Relaxed structures from a DFT study of the gas-phase oxygen transfer Ru(C2H5)Cp(CO) + N2O → RuO(C2H5)Cp(CO) + N2

They can include metastable forms and fragments. Learned potentials proposed many of the starting structures.

A free molecule (8 C, 10 H, 2 O and 1 Ru atoms, triplet), relaxed in ωB97X-D3(BJ):
21
pbc="F F F"
Ru -0.094 0.311 -0.773
C 0.814 -1.561 -0.438
H 0.063 -2.238 0.001
H 1.106 -1.994 -1.407
C 2.043 -1.439 0.456
H 1.792 -1.082 1.467
H 2.547 -2.415 0.57
H 2.772 -0.734 0.026
C -0.806 0.193 1.417
H -0.603 -0.69 2.021
C -1.946 0.394 0.602
H -2.789 -0.288 0.497
C -1.809 1.677 -0.036
H -2.526 2.132 -0.718
C -0.586 2.248 0.392
H -0.177 3.203 0.065
C 0.057 1.322 1.275
H 1.011 1.47 1.778
C -0.86 -0.457 -2.311
O -1.348 -0.933 -3.226
O 1.337 0.883 -1.658

A free molecule (8 C, 10 H, 2 O and 1 Ru atoms, singlet), relaxed in ωB97X-D3(BJ):
21
pbc="F F F"
Ru 0.742 -0.048 0.46
C -0.299 1.758 0.107
H 0.275 2.584 0.551
H -0.332 1.937 -0.979
C -1.696 1.721 0.716
H -2.213 2.685 0.563
H -2.328 0.937 0.272
H -1.646 1.532 1.799
C 1.282 -1.955 -0.613
H 2.309 -2.316 -0.651
C 0.649 -1.111 -1.586
H 1.116 -0.694 -2.478
C -0.683 -0.904 -1.163
H -1.421 -0.281 -1.666
C -0.906 -1.648 0.044
H -1.837 -1.692 0.608
C 0.302 -2.312 0.366
H 0.478 -2.929 1.247
C 2.263 0.982 0.203
O 3.187 1.624 -0.005
O 0.758 0.13 2.205
